Relaxed structures from a DFT study of one Ta atom on free-standing monolayer 1H-MoS2 with O in place of one S of the upper face

They can include metastable forms and reference structures, such as a clean host or a free molecule. Learned potentials proposed many of the starting structures, and made any amorphous part.

A slab (Mo27OS53Ta, net moment 3 μB), relaxed in r2SCAN+rVV10:
82
Lattice="14.2758 8.2421 0 -14.2758 8.2421 0 0 0 17" pbc="T T F"
S -4.768 2.753 6.627
S -1.554 2.878 6.592
S -9.521 5.497 6.647
S -6.345 5.509 6.638
S -3.175 5.54 6.647
S 11.007 8.149 6.592
S 7.89 8.222 6.647
S 6.333 10.983 6.638
S 1.589 2.71 6.735
S 4.747 2.756 6.695
S 0.015 5.505 6.693
S 3.162 5.469 6.702
S 6.334 5.486 6.682
S 1.574 8.237 6.684
S 4.733 8.22 6.663
S -11.119 8.261 6.69
S -7.93 8.256 6.66
S -4.752 8.275 6.663
S -1.584 8.256 6.683
S -6.346 11.003 6.683
S -3.155 11.012 6.702
S -0.014 10.995 6.696
S 3.16 10.982 6.66
S -4.76 13.718 6.693
S 1.562 13.741 6.69
S -1.552 13.753 6.736
S -0.083 0.048 6.805
Mo -1.872 1.081 8.083
Mo -6.354 3.668 8.186
Mo -3.18 3.704 8.183
Mo 6.341 3.663 8.246
Mo -11.09 6.403 8.224
Mo -7.928 6.411 8.201
Mo -4.769 6.436 8.204
Mo -1.59 6.423 8.233
Mo 4.75 6.403 8.24
Mo 7.918 6.408 8.233
Mo 9.478 9.144 8.183
Mo -9.503 9.156 8.236
Mo -6.344 9.165 8.225
Mo -3.17 9.169 8.24
Mo -0.002 9.162 8.247
Mo 3.167 9.154 8.225
Mo 6.318 9.154 8.204
Mo 1.595 11.895 8.237
Mo 4.759 11.903 8.201
Mo 3.17 3.647 8.276
Mo 0.018 3.689 8.264
Mo 1.587 6.417 8.253
Mo -12.661 9.126 8.287
Mo -4.763 11.902 8.253
Mo -1.574 11.916 8.276
Mo -3.186 14.625 8.264
Mo 0.042 14.644 8.287
S -4.774 2.756 9.736
O -13.775 7.954 9.744
S 1.573 2.706 9.841
S -1.595 2.837 9.848
S -9.499 5.484 9.765
S -6.347 5.491 9.75
S -3.2 5.512 9.762
S -0.003 5.526 9.809
S 3.173 5.495 9.813
S 6.34 5.498 9.798
S 9.489 5.481 9.808
S -11.04 8.22 9.8
S -7.915 8.228 9.776
S -4.764 8.247 9.781
S -1.592 8.245 9.798
S 4.752 8.245 9.781
S 11.021 8.205 9.847
S 1.591 8.253 9.8
S 7.902 8.258 9.762
S -9.504 10.977 9.81
S -6.351 10.98 9.799
S -3.173 10.989 9.813
S 0.017 10.985 9.811
S 3.193 10.983 9.776
S 6.347 10.993 9.75
S 1.637 13.694 9.8
S -1.557 13.769 9.842
Ta -0.983 0.567 10.408

A slab (Mo27OS53Ta, net moment 3 μB), relaxed in r2SCAN+rVV10:
82
Lattice="14.2758 8.2421 0 -14.2758 8.2421 0 0 0 17" pbc="T T F"
Ta -1.644 0.949 6.141
S -14.2 8.198 7.388
S -1.599 2.816 7.585
S 11.037 8.219 7.586
S 1.618 2.749 7.674
S -4.787 2.763 7.708
S -9.515 5.493 7.723
S -6.353 5.505 7.74
S -3.185 5.512 7.726
S 0.009 5.517 7.713
S 3.179 5.498 7.736
S 6.341 5.495 7.742
S -7.931 8.246 7.739
S -4.763 8.247 7.749
S -1.589 8.244 7.742
S 1.589 8.246 7.744
S 4.752 8.243 7.749
S 7.909 8.244 7.726
S -11.087 8.255 7.687
S -9.504 10.994 7.729
S -6.348 10.984 7.744
S -3.173 10.981 7.736
S 0.002 10.975 7.729
S 3.169 10.987 7.739
S 6.331 10.991 7.74
S -4.774 13.717 7.712
S -1.573 13.708 7.674
S 1.583 13.715 7.687
Mo -1.52 0.876 9.143
Mo 1.534 0.888 9.182
Mo 0.021 3.649 9.234
Mo -11.124 6.422 9.248
Mo -3.151 14.64 9.234
Mo -0.003 14.711 9.182
Mo 3.171 3.65 9.273
Mo -6.354 3.668 9.288
Mo -3.188 3.655 9.26
Mo 6.345 3.664 9.298
Mo -7.943 6.416 9.293
Mo -4.762 6.411 9.298
Mo -1.586 6.4 9.283
Mo 1.587 6.407 9.29
Mo 4.757 6.409 9.302
Mo 7.939 6.414 9.283
Mo -9.532 9.162 9.28
Mo -6.351 9.159 9.304
Mo -3.172 9.159 9.301
Mo -0.001 9.156 9.298
Mo 3.168 9.162 9.304
Mo 6.341 9.16 9.298
Mo 9.516 9.174 9.26
Mo -4.756 11.906 9.29
Mo -1.576 11.912 9.273
Mo 1.575 11.915 9.28
Mo 4.747 11.912 9.293
O -0.003 0.001 10.208
S -1.555 2.666 10.744
S 11.188 8.255 10.744
S -4.748 2.741 10.828
S 1.552 2.679 10.789
S 4.744 2.742 10.844
S -9.553 5.515 10.834
S -3.166 5.469 10.838
S 0 5.456 10.825
S 3.163 5.473 10.846
S 9.55 5.513 10.825
S 7.956 8.249 10.838
S -11.185 8.252 10.798
S -3.159 11.007 10.846
S -0.003 11.004 10.844
S -1.545 13.8 10.789
S 1.537 13.802 10.797
S -6.354 5.495 10.851
S 6.356 5.5 10.851
S -7.956 8.246 10.851
S -4.76 8.241 10.859
S -1.586 8.229 10.851
S 1.582 8.235 10.856
S 4.758 8.243 10.859
S -6.341 10.995 10.856
S 3.156 11.009 10.851
S 6.339 10.997 10.851

A slab (Mo27OS53Ta, net moment 1 μB), relaxed in r2SCAN+rVV10:
82
Lattice="14.2758 8.2421 0 -14.2758 8.2421 0 0 0 17" pbc="T T F"
S -0.012 15.944 5.776
Ta 0 0.798 7.49
S -1.555 2.7 8.014
S 1.554 2.7 8.014
S -9.526 5.514 8.07
S -6.351 5.512 8.07
S -3.176 5.497 8.066
S -0.001 5.5 8.061
S 3.174 5.497 8.067
S 6.349 5.511 8.07
S 9.524 5.515 8.07
S -11.157 8.26 8.088
S -7.952 8.261 8.078
S -4.761 8.264 8.069
S -1.588 8.262 8.063
S 1.586 8.262 8.063
S 4.759 8.264 8.07
S 7.95 8.261 8.078
S 11.155 8.261 8.089
S -9.511 10.991 8.073
S -6.345 11.005 8.072
S -3.16 11.028 8.066
S -0.001 11.027 8.059
S 3.158 11.028 8.066
S 6.343 11.005 8.072
S 9.508 10.991 8.072
S -1.553 13.814 8.052
S 1.552 13.815 8.051
Mo -3.168 3.649 9.613
Mo 3.166 3.648 9.614
Mo -6.343 3.678 9.626
Mo -0.001 3.661 9.618
Mo 6.341 3.678 9.627
Mo -11.121 6.436 9.622
Mo -7.939 6.427 9.629
Mo -4.758 6.424 9.619
Mo -1.586 6.418 9.614
Mo 1.584 6.417 9.614
Mo 4.756 6.424 9.62
Mo 7.936 6.427 9.629
Mo 11.12 6.436 9.623
Mo -9.54 9.173 9.642
Mo -6.351 9.173 9.626
Mo -3.168 9.186 9.619
Mo -0.001 9.185 9.616
Mo 3.166 9.186 9.62
Mo 6.349 9.173 9.627
Mo 9.537 9.173 9.642
Mo -4.754 11.927 9.624
Mo 4.752 11.927 9.624
Mo -1.567 11.96 9.617
Mo 1.566 11.96 9.616
Mo -0.001 14.835 9.558
Mo -12.731 9.132 9.684
Mo 12.73 9.132 9.685
O -0.001 0.034 10.727
S -4.744 2.767 11.184
S -1.557 2.753 11.198
S 1.555 2.752 11.199
S 4.742 2.766 11.184
S -9.531 5.51 11.179
S -6.344 5.513 11.18
S -3.171 5.488 11.167
S -0.001 5.498 11.167
S 3.169 5.488 11.168
S 6.342 5.512 11.181
S 9.53 5.51 11.18
S -11.117 8.218 11.224
S 11.116 8.219 11.224
S -7.939 8.258 11.186
S -4.753 8.261 11.175
S -1.585 8.259 11.17
S 1.583 8.259 11.17
S 4.751 8.261 11.176
S 7.937 8.258 11.187
S -6.343 11.007 11.181
S -3.153 11.029 11.173
S -0.001 11.029 11.171
S 3.151 11.029 11.173
S 6.341 11.007 11.181
S -1.526 13.832 11.156
S 1.524 13.832 11.156

A slab (Mo27OS53Ta, net moment 3 μB), relaxed in r2SCAN+rVV10:
82
Lattice="14.2758 8.2421 0 -14.2758 8.2421 0 0 0 17" pbc="T T F"
S 7.528 8.022 6.559
S -4.736 2.885 6.781
S -6.308 5.546 6.845
S 4.574 8.16 6.813
S 10.878 8.183 6.779
S 3.151 10.971 6.848
S 6.3 11 6.774
S 3.116 5.42 6.945
S 6.257 5.392 6.873
S -9.461 5.509 6.854
S -3.114 5.597 6.884
S -10.967 8.233 6.904
S 1.521 8.206 6.905
S -7.854 8.273 6.9
S -4.713 8.304 6.904
S -1.575 8.269 6.934
S -6.31 11.027 6.924
S -3.139 11.048 6.933
S 0.005 11.009 6.912
S 1.641 13.732 6.907
S -4.689 13.77 6.936
S 1.613 2.708 7.044
S -0.005 5.441 6.993
S -9.517 10.969 6.956
S -1.51 13.817 6.987
S -14.155 8.282 7.097
S -1.555 2.581 7.229
Mo 8.972 9.08 8.007
Mo 6.17 9.112 8.296
Mo 7.913 11.914 8.334
Mo -7.87 6.417 8.427
Mo 4.705 6.376 8.44
Mo 7.838 6.384 8.353
Mo -4.729 6.464 8.447
Mo 3.117 9.139 8.419
Mo 1.634 11.891 8.447
Mo 4.77 11.891 8.374
Mo -3.169 3.899 8.514
Mo -11.005 6.388 8.452
Mo 1.573 6.408 8.508
Mo -1.571 6.457 8.519
Mo 11.182 6.502 8.533
Mo -9.415 9.133 8.497
Mo -6.29 9.192 8.469
Mo -3.146 9.209 8.484
Mo 0.001 9.181 8.478
Mo -7.926 11.884 8.485
Mo -1.54 11.944 8.492
Mo -4.735 11.957 8.483
Mo 0.161 14.613 8.539
Mo 3.196 3.629 8.553
Mo 0.055 3.697 8.636
Mo -12.43 9.063 8.551
Mo 11.122 9.554 8.637
Ta -0.807 0.873 9.198
S 7.789 8.239 9.828
O -13.723 7.962 9.857
S 6.339 10.943 9.88
S 9.493 10.889 9.883
S -6.314 5.45 9.956
S 6.329 5.5 9.989
S 9.503 5.6 9.982
S -7.826 8.217 10.028
S 4.702 8.233 9.959
S -4.731 8.281 10.027
S 1.582 8.266 10.032
S -6.306 11.022 10.039
S -3.148 11.047 10.043
S 0.047 11.009 10.028
S 3.22 10.969 9.972
S 1.728 13.666 10.043
S 4.845 13.684 9.975
S 3.18 5.498 10.061
S -3.197 5.638 10.096
S 0.025 5.565 10.117
S -10.897 8.15 10.092
S -1.572 8.303 10.056
S -9.455 10.961 10.074
S -1.486 13.741 10.06
S 1.659 2.672 10.152
S -1.591 2.951 10.273
S 11.552 8.13 10.441

A slab (Mo27OS53Ta, net moment 3 μB), relaxed in r2SCAN+rVV10:
82
Lattice="14.2758 8.2421 0 -14.2758 8.2421 0 0 0 17" pbc="T T F"
S -14.19 8.209 5.806
S -1.579 2.791 6.046
S 7.896 8.205 6.031
S -11.046 8.255 6.024
S 11.078 8.256 5.994
S 1.604 13.714 6.029
S -4.748 2.802 6.075
S 1.617 2.766 6.05
S -9.481 5.496 6.068
S -6.323 5.499 6.112
S -3.15 5.499 6.126
S 0.023 5.486 6.116
S 3.185 5.499 6.103
S 6.363 5.489 6.099
S -4.728 8.247 6.131
S -1.57 8.24 6.133
S 1.59 8.242 6.117
S 4.753 8.238 6.095
S -7.891 8.254 6.098
S -9.484 11.002 6.089
S -6.306 11.001 6.115
S -3.148 10.999 6.122
S 0.001 10.99 6.104
S 3.181 10.986 6.09
S 6.362 11.001 6.085
S -4.703 13.759 6.101
S -1.598 13.753 6.063
Ta -1.462 0.846 7.476
Mo -12.694 9.127 7.514
Mo 9.482 9.179 7.548
Mo 0.03 14.717 7.523
Mo 0.033 3.625 7.639
Mo 3.191 3.651 7.642
Mo -11.094 6.42 7.588
Mo 7.96 6.418 7.637
Mo 11.148 6.503 7.635
Mo -9.502 9.161 7.631
Mo 6.352 9.158 7.628
Mo 1.596 11.924 7.635
Mo 4.767 11.914 7.638
Mo -3.156 3.659 7.665
Mo -7.918 6.421 7.651
Mo -4.736 6.408 7.684
Mo -1.564 6.397 7.686
Mo 1.604 6.406 7.672
Mo 4.774 6.409 7.656
Mo -6.321 9.169 7.674
Mo -3.148 9.17 7.688
Mo 0.016 9.168 7.677
Mo 3.183 9.163 7.66
Mo -7.906 11.909 7.66
Mo -4.723 11.931 7.669
Mo -1.563 11.945 7.656
Mo 7.933 11.902 7.658
O -14.235 8.247 8.56
S -11.152 8.244 9.139
S 1.566 13.81 9.142
S 1.599 2.654 9.157
S -9.533 5.514 9.181
S -6.348 5.496 9.217
S -3.149 5.48 9.238
S 0.031 5.452 9.218
S 3.194 5.476 9.214
S 6.376 5.502 9.206
S 9.578 5.563 9.196
S -4.741 8.249 9.238
S -1.56 8.243 9.239
S 1.606 8.247 9.227
S 4.781 8.247 9.206
S 7.967 8.246 9.168
S -7.933 8.252 9.21
S -9.504 10.98 9.2
S -6.317 11.011 9.225
S -3.136 11.029 9.23
S 0.02 11.03 9.213
S 3.177 11.015 9.2
S 6.336 10.985 9.196
S -1.521 13.871 9.156
S -1.571 2.647 9.278
S -4.725 2.747 9.262
Mo 11.092 9.124 9.602
S 11.186 7.73 11.194

A slab (Mo27OS53Ta, net moment 3 μB), relaxed in r2SCAN+rVV10:
82
Lattice="14.2758 8.2421 0 -14.2758 8.2421 0 0 0 17" pbc="T T F"
S 0.497 15.962 6.554
S -1.779 3.44 6.698
Ta -0.837 1.342 6.935
S 1.438 2.669 6.958
S 3.149 5.503 7.135
S -0.023 5.69 7.115
S -10.96 8.152 7.068
S -9.519 10.975 7.126
S -6.357 5.522 7.243
S 6.357 5.504 7.182
S 9.55 5.52 7.226
S -3.285 5.67 7.226
S -7.902 8.235 7.212
S 4.758 8.235 7.206
S -1.621 8.317 7.236
S 1.582 8.283 7.22
S 7.956 8.256 7.218
S 3.198 10.943 7.236
S -6.345 11.002 7.212
S -3.184 11.002 7.244
S -0.001 10.967 7.244
S 6.34 10.975 7.227
S 9.463 11.018 7.192
S 1.675 13.541 7.169
S -1.589 13.681 7.183
S 4.809 13.679 7.2
S -4.781 8.297 7.256
S 11.339 8.388 7.396
Mo -0.112 3.804 8.533
Mo -12.675 8.95 8.46
Mo 3.099 3.613 8.61
Mo 0.089 14.567 8.619
Mo 6.312 3.666 8.725
Mo -3.249 3.766 8.686
Mo 1.573 6.422 8.722
Mo 4.741 6.383 8.725
Mo -9.536 9.149 8.706
Mo 3.202 14.602 8.704
Mo -6.364 3.674 8.78
Mo -7.946 6.411 8.785
Mo 7.941 6.418 8.762
Mo -4.809 6.481 8.822
Mo -1.615 6.481 8.758
Mo 3.184 9.133 8.788
Mo 6.344 9.137 8.772
Mo -6.37 9.191 8.793
Mo -3.195 9.197 8.819
Mo -0.01 9.162 8.803
Mo 9.511 9.215 8.779
Mo 1.615 11.841 8.8
Mo -4.774 11.928 8.783
Mo -1.58 11.906 8.789
Mo 4.767 11.878 8.792
Mo -3.126 14.648 8.79
Mo 12.858 9.002 9.186
O 0.192 16.307 9.705
S 1.445 2.614 10.022
S 4.65 2.755 10.225
S -1.581 2.86 10.214
S 3.13 5.394 10.229
S -11.186 8.23 10.209
S -4.746 2.798 10.308
S -3.196 5.53 10.318
S -0.014 5.478 10.252
S 6.322 5.484 10.29
S 9.525 5.511 10.331
S 1.589 8.205 10.331
S 4.762 8.182 10.32
S 7.934 8.246 10.324
S -7.99 8.268 10.32
S -6.399 11.032 10.326
S 6.349 10.963 10.341
S 1.597 13.733 10.279
S 4.739 13.732 10.327
S -1.493 13.78 10.293
S -6.382 5.503 10.359
S 10.998 8.193 10.446
S -4.798 8.301 10.382
S -1.601 8.261 10.362
S 3.196 10.95 10.365
S -3.187 11.036 10.359
S -0.003 10.983 10.362

A slab (Mo27OS53Ta, net moment 3 μB), relaxed in r2SCAN+rVV10:
82
Lattice="14.2758 8.2421 0 -14.2758 8.2421 0 0 0 17" pbc="T T F"
Ta -1.366 0.791 6.372
S 0.55 16.164 6.669
S 1.628 2.777 7.334
S -1.613 2.901 7.284
S 10.959 8.189 7.282
S -1.591 13.683 7.334
S 0.002 5.557 7.428
S -10.989 8.253 7.373
S -9.482 11.003 7.441
S 0.005 10.95 7.441
S 1.634 13.63 7.374
S -4.811 13.703 7.427
S -4.801 2.772 7.482
S -9.482 5.474 7.453
S -6.347 5.502 7.512
S -3.209 5.501 7.508
S 3.185 5.517 7.454
S 6.339 5.508 7.479
S -7.904 8.239 7.479
S -4.766 8.241 7.502
S -1.601 8.239 7.48
S 4.756 8.248 7.501
S 1.592 8.252 7.478
S 7.908 8.27 7.507
S -6.351 10.978 7.477
S -3.186 10.965 7.454
S 3.188 10.966 7.479
S 6.337 10.987 7.511
Mo -12.722 9.13 8.775
Mo 0.008 14.692 8.776
Mo -1.683 0.973 8.9
Mo 0.024 3.679 8.915
Mo -11.11 6.413 8.937
Mo -3.174 14.623 8.913
Mo 3.173 3.65 8.964
Mo 6.345 3.67 9.027
Mo -7.944 6.419 9.046
Mo -1.588 6.407 9.029
Mo 1.585 6.41 9.013
Mo 4.753 6.408 9.042
Mo 7.933 6.413 9.027
Mo -9.511 9.172 8.997
Mo -3.174 9.163 9.042
Mo -0.006 9.152 9.028
Mo -4.759 11.905 9.012
Mo -1.575 11.909 8.964
Mo 1.577 11.891 8.998
Mo 4.744 11.911 9.046
Mo -6.363 3.673 9.067
Mo -3.226 3.662 9.067
Mo -4.769 6.426 9.072
Mo -6.349 9.164 9.052
Mo 3.165 9.157 9.052
Mo 6.326 9.158 9.071
Mo 9.492 9.205 9.066
O -0.044 0.024 9.665
S 1.539 2.637 10.431
S -11.225 8.271 10.449
S -1.516 13.831 10.431
S 1.5 13.826 10.449
S -1.535 2.729 10.515
S 0.009 5.449 10.544
S 11.145 8.207 10.513
S -4.714 13.752 10.543
S -4.774 2.755 10.628
S 4.731 2.751 10.558
S -9.577 5.528 10.57
S -6.368 5.511 10.621
S -3.165 5.497 10.612
S 3.152 5.451 10.565
S 6.351 5.495 10.591
S -1.584 8.236 10.592
S 1.571 8.228 10.591
S 4.739 8.229 10.617
S 7.933 8.233 10.611
S -7.966 8.258 10.596
S -4.759 8.265 10.617
S -6.341 11.009 10.59
S -3.146 11.028 10.565
S -0.018 11.01 10.559
S 3.141 11.01 10.596
S 6.319 11 10.621

A slab (Mo27OS53Ta, net moment 3 μB), relaxed in r2SCAN+rVV10:
82
Lattice="14.2758 8.2421 0 -14.2758 8.2421 0 0 0 17" pbc="T T F"
S -0.041 0.283 6.764
S -1.597 3.112 6.838
S 3.446 10.861 6.942
S 4.698 2.74 7.023
S -4.696 2.759 7.008
S 1.592 2.858 6.971
S 9.345 5.395 6.963
S -6.334 5.491 7.024
S 3.169 5.545 7.015
S 6.298 5.462 7.03
S -3.192 5.636 7.007
S 0.021 5.678 6.985
S -11.165 8.245 6.997
S -7.998 8.222 7.037
S -4.841 8.24 7.037
S 4.853 8.2 7.032
S 8.008 8.218 7.031
S 11.232 8.228 7.042
S -1.588 8.344 7.035
S 1.62 8.326 7.032
S -6.472 10.938 7.032
S -3.389 10.893 6.967
S 6.481 10.95 7.019
S -1.776 13.607 6.993
S 1.771 13.582 6.98
S 4.817 13.7 7.031
S 0.022 11.118 7.098
Mo -1.512 1.437 8.43
Mo 1.519 1.011 8.484
Mo -3.146 3.807 8.544
Mo -0.003 3.851 8.512
Ta -1.061 15.503 8.515
Mo 6.263 3.637 8.595
Mo -6.261 3.659 8.58
Mo 3.137 3.714 8.565
Mo 10.817 6.247 8.572
Mo -11.058 6.409 8.563
Mo -7.921 6.388 8.588
Mo -4.79 6.44 8.59
Mo 4.763 6.394 8.591
Mo 7.883 6.366 8.591
Mo -1.585 6.52 8.572
Mo 1.608 6.502 8.574
Mo -9.603 9.149 8.578
Mo -6.435 9.136 8.602
Mo -3.259 9.147 8.6
Mo 3.291 9.125 8.592
Mo 6.443 9.13 8.589
Mo 0.023 9.221 8.591
Mo 9.613 9.165 8.56
Mo -1.956 11.734 8.597
Mo 2.048 11.723 8.584
Mo -4.91 11.84 8.601
Mo 4.911 11.833 8.587
Mo 0.077 13.155 8.577
O -0.073 0.362 9.592
S 11.324 8.257 10.012
S 4.666 2.735 10.139
S -4.66 2.753 10.115
S 1.528 2.803 10.077
S 3.15 5.524 10.142
S -3.17 5.593 10.134
S 0.016 5.618 10.12
S -8.021 8.219 10.147
S 8.035 8.23 10.13
S -11.254 8.253 10.091
S -1.58 8.319 10.142
S 1.617 8.308 10.142
S 0.027 11.125 10.081
S 4.799 13.71 10.128
S -1.545 3.002 10.151
S 9.363 5.416 10.217
S -6.333 5.482 10.15
S 6.297 5.465 10.158
S -4.838 8.228 10.162
S 4.855 8.199 10.153
S -6.478 10.942 10.171
S -3.384 10.897 10.235
S 3.443 10.869 10.236
S 6.488 10.955 10.154
S 1.764 13.611 10.162
S -1.751 13.653 10.156

A slab (Mo27OS53Ta, net moment 3 μB), relaxed in r2SCAN+rVV10:
82
Lattice="14.2758 8.2421 0 -14.2758 8.2421 0 0 0 17" pbc="T T F"
S -0.082 0.584 6.427
S 1.535 14.088 6.677
S -1.672 13.665 6.831
S -1.683 3.03 6.881
S 1.63 2.953 6.934
S 11.001 8.337 6.853
S -4.811 2.824 6.999
S 4.742 2.782 7.042
S 9.459 5.486 6.97
S -3.229 5.617 7.043
S -11.098 8.298 6.966
S 7.89 8.251 7.037
S -3.291 10.902 6.998
S -6.401 10.974 7.044
S -6.401 5.517 7.069
S 6.333 5.487 7.065
S -0.001 5.636 7.056
S 3.183 5.568 7.103
S -7.98 8.232 7.058
S -4.815 8.252 7.077
S -1.576 8.3 7.134
S 6.33 10.975 7.131
S 4.702 13.662 7.12
S 4.788 8.209 7.156
S 1.632 8.275 7.221
S 0.058 10.985 7.201
S 3.225 10.875 7.318
Ta -0.179 15.352 7.971
Mo -1.651 1.149 8.3
Mo 1.516 1.075 8.361
Mo 11.09 6.481 8.411
Mo 0.418 13.039 8.443
Mo -3.216 3.761 8.547
Mo -0.033 3.752 8.511
Mo 9.52 9.202 8.519
Mo 3.072 14.673 8.542
Mo -6.336 3.681 8.621
Mo 3.161 3.711 8.6
Mo 6.325 3.657 8.613
Mo -7.987 6.412 8.629
Mo -4.819 6.441 8.63
Mo 7.95 6.407 8.585
Mo -1.63 6.451 8.636
Mo -9.582 9.183 8.578
Mo -6.405 9.162 8.622
Mo -1.814 11.796 8.585
Mo -4.803 11.904 8.576
Mo 1.587 6.42 8.693
Mo 4.805 6.373 8.68
Mo 6.394 9.131 8.679
Mo -3.241 9.16 8.652
Mo 3.295 9.023 8.827
Mo -0.011 9.124 8.768
Mo 4.824 11.847 8.77
Mo 1.908 11.445 9.151
O -0.1 0.26 9.34
S -1.426 13.883 9.871
S -1.604 2.782 10.032
S -11.302 8.298 10.027
S 11.206 8.312 9.956
S 1.506 2.747 10.063
S -4.721 2.756 10.122
S 9.612 5.55 10.073
S 4.714 2.742 10.158
S -6.391 5.51 10.185
S -3.224 5.517 10.172
S -0.049 5.475 10.172
S 3.181 5.461 10.224
S 6.418 5.457 10.19
S -9.59 5.555 10.175
S -1.66 8.22 10.244
S 8.041 8.231 10.154
S -8.022 8.26 10.166
S -4.838 8.25 10.199
S -6.376 11 10.164
S -3.304 10.994 10.219
S 6.481 10.97 10.245
S 4.919 8.111 10.304
S 1.584 8.168 10.324
S -0.172 10.925 10.322
S 1.737 13.59 10.295
S 3.572 10.75 10.573

A slab (Mo27OS53Ta, net moment 3 μB), relaxed in r2SCAN+rVV10:
82
Lattice="14.2758 8.2421 0 -14.2758 8.2421 0 0 0 17" pbc="T T F"
S -13.8 8.515 5.774
Ta 13.592 7.849 7.49
S 11.168 8.244 8.015
S -1.552 13.794 8.014
S -1.567 2.698 8.09
S 1.544 2.685 8.053
S 4.735 2.734 8.06
S -4.755 2.759 8.074
S -6.35 5.493 8.074
S -3.17 5.473 8.079
S -0.005 5.484 8.071
S 3.154 5.47 8.067
S 6.335 5.491 8.064
S 9.521 5.497 8.062
S -11.179 8.237 8.053
S -7.962 8.239 8.067
S -4.769 8.235 8.07
S -1.59 8.235 8.071
S 1.581 8.239 8.074
S 4.747 8.238 8.071
S 7.936 8.249 8.068
S -6.353 10.984 8.063
S -3.164 10.992 8.067
S 0.011 10.988 8.074
S 3.155 11.003 8.079
S 6.336 10.991 8.072
S 4.746 13.739 8.072
S 1.553 13.778 8.09
Mo 1.437 0.83 9.559
Mo -3.166 3.642 9.643
Mo -0.005 3.641 9.623
Mo 3.143 3.624 9.617
Mo 6.33 3.655 9.617
Mo -7.944 6.41 9.625
Mo -4.761 6.404 9.628
Mo -1.589 6.402 9.63
Mo 1.579 6.4 9.625
Mo 4.745 6.397 9.621
Mo 7.934 6.412 9.615
Mo 11.114 6.417 9.619
Mo -9.566 9.153 9.617
Mo -6.363 9.154 9.62
Mo -3.176 9.158 9.621
Mo -0.006 9.158 9.628
Mo 3.165 9.16 9.628
Mo 6.343 9.155 9.621
Mo 9.541 9.166 9.615
Mo -4.757 11.908 9.614
Mo -1.567 11.923 9.615
Mo 1.571 11.922 9.644
Mo 4.75 11.908 9.631
Mo 7.928 11.901 9.628
Mo 3.15 14.66 9.624
Mo -1.535 0.899 9.686
Mo 0.01 14.706 9.685
O 14.254 8.23 10.728
S 1.543 2.652 11.157
S 4.733 2.733 11.171
S -1.551 2.753 11.226
S -9.529 5.504 11.181
S -6.353 5.494 11.182
S -3.175 5.486 11.188
S 0.002 5.481 11.181
S 3.157 5.463 11.174
S 6.34 5.489 11.171
S 9.523 5.498 11.168
S -7.967 8.246 11.174
S -4.77 8.244 11.177
S -1.595 8.24 11.182
S 1.581 8.237 11.182
S 4.754 8.232 11.177
S 7.946 8.248 11.169
S 11.122 8.219 11.2
S -11.209 8.253 11.157
S -6.352 10.989 11.17
S -3.16 11.001 11.168
S -0.017 10.999 11.185
S 3.164 10.993 11.188
S 6.339 10.984 11.182
S 9.516 10.972 11.185
S -1.597 13.766 11.2
S 1.608 13.766 11.226

A slab (Mo27OS53Ta, net moment 3 μB), relaxed in r2SCAN+rVV10:
82
Lattice="14.2758 8.2421 0 -14.2758 8.2421 0 0 0 17" pbc="T T F"
S 1.59 3.019 6.589
S 14.129 8.161 6.698
S -1.635 2.714 6.795
S -3.155 5.494 6.837
S 6.314 5.507 6.826
S 9.473 5.485 6.807
S -0.015 5.552 6.809
S 3.184 5.551 6.814
S -10.895 8.123 6.787
S -4.716 8.23 6.832
S 7.882 8.25 6.826
S 11.041 8.242 6.812
S -9.479 10.959 6.821
S -6.338 10.989 6.819
S -3.162 10.986 6.845
S 9.498 10.997 6.831
S -1.625 13.705 6.823
S -9.499 5.484 6.914
S -6.325 5.487 6.851
S -7.874 8.225 6.865
S -1.553 8.273 6.858
S 1.587 8.289 6.877
S 4.721 8.286 6.868
S 0.045 11.044 6.915
S 6.323 11.003 6.875
S 3.125 11.055 6.934
S 1.585 13.839 7.021
Mo 1.62 0.984 7.772
Mo -0.032 3.663 8.293
Mo 3.195 3.672 8.31
Mo -3.169 3.647 8.382
Mo -6.335 3.662 8.412
Mo 6.346 3.668 8.377
Mo -7.873 6.393 8.437
Mo -4.73 6.401 8.399
Mo -1.575 6.423 8.396
Mo 1.584 6.42 8.39
Mo 4.744 6.432 8.398
Mo 7.902 6.412 8.376
Mo 11.044 6.393 8.367
Mo -9.44 9.144 8.438
Mo 12.639 9.108 8.363
Mo -6.287 9.158 8.384
Mo -3.154 9.157 8.403
Mo 0.006 9.184 8.445
Mo 6.328 9.162 8.415
Mo 9.472 9.155 8.376
Mo -4.77 11.908 8.38
Mo -1.605 11.909 8.423
Mo 3.156 9.189 8.455
Mo 4.767 11.906 8.465
Mo 1.568 11.979 8.516
Mo -0.198 14.699 8.457
Mo -10.961 6.447 8.56
S 1.567 2.515 9.682
O 13.735 8.022 9.79
S -1.56 2.7 9.9
S 4.754 2.77 9.924
S 0.005 5.445 9.913
S -3.146 5.475 9.948
S 3.16 5.459 9.92
S 6.33 5.496 9.94
S 9.475 5.494 9.935
S 7.912 8.23 9.948
S 11.033 8.237 9.916
S -6.342 10.998 9.937
S 9.529 10.976 9.947
S -9.407 5.444 10.045
S -6.286 5.482 9.98
S -4.723 8.234 9.955
S -1.582 8.239 9.974
S 1.579 8.227 9.989
S 4.75 8.243 9.981
Ta -12.892 8.309 9.977
S -7.802 8.255 9.959
S -3.2 10.986 9.956
S -0.027 11.015 10.017
S 3.161 11.017 10.035
S 6.372 10.974 9.987
S -1.709 13.715 9.983
S 1.521 13.941 10.095
S -10.576 8.091 10.411
